Relaxed structures: CdI2 on WSi2N4

In the stack, the two sheets are strained by up to about 3% to share a cell.

The stack (Cd4I8N36Si18W9), relaxed in r2SCAN+rVV10:
75
Lattice="8.5953 0 0 -4.2977 7.4438 0 0 0 27.9743" pbc="T T F"
N 1.433 0.827 6.983
N 4.298 0.827 6.983
N 7.163 0.827 6.983
N 0 3.308 6.983
N 2.865 3.308 6.983
N 5.73 3.308 6.983
N -1.433 5.79 6.983
N 1.432 5.79 6.983
N 4.298 5.79 6.983
Si 0 1.654 7.488
Si 2.865 1.654 7.488
Si 5.73 1.654 7.488
Si -1.433 4.135 7.488
Si 1.432 4.135 7.488
Si 4.298 4.135 7.488
Si -2.865 6.617 7.488
Si 0 6.617 7.488
Si 2.865 6.617 7.488
N 0 1.654 9.22
N 2.865 1.654 9.22
N 5.73 1.654 9.22
N -1.433 4.135 9.22
N 1.432 4.135 9.22
N 4.298 4.135 9.22
N -2.865 6.617 9.22
N 0 6.617 9.22
N 2.865 6.617 9.219
W 0 0 10.484
W 2.865 0 10.485
W 5.73 0 10.485
W -1.433 2.481 10.485
W 1.433 2.481 10.485
W 4.297 2.481 10.486
W -2.865 4.962 10.485
W 0 4.962 10.486
W 2.865 4.962 10.485
N 0 1.655 11.749
N -2.864 6.617 11.749
N 2.865 6.616 11.747
N 2.865 1.654 11.752
N 5.73 1.655 11.75
N -1.433 4.135 11.752
N 1.432 4.135 11.751
N 4.298 4.135 11.75
N 0 6.617 11.751
Si 0 1.654 13.48
Si 2.865 1.654 13.485
Si 5.73 1.654 13.483
Si -1.433 4.135 13.484
Si 1.433 4.135 13.484
Si 4.298 4.135 13.483
Si -2.865 6.617 13.48
Si 0 6.617 13.484
Si 2.865 6.617 13.477
N 1.431 0.826 13.983
N 4.298 0.827 13.989
N 7.164 0.826 13.977
N 0 3.307 13.988
N 2.865 3.309 13.989
N 5.73 3.308 13.989
N -1.433 5.79 13.988
N 1.434 5.79 13.984
N 4.297 5.791 13.977
I 2.462 1.412 17.537
I 6.754 1.415 17.539
I 0.308 5.131 17.536
I 4.61 5.129 17.539
Cd 0.311 0.17 19.247
Cd 4.608 0.171 19.247
Cd -1.838 3.892 19.246
Cd 2.46 3.891 19.247
I 0.31 2.651 20.957
I 4.607 2.651 20.959
I -1.839 6.374 20.957
I 2.459 6.373 20.957
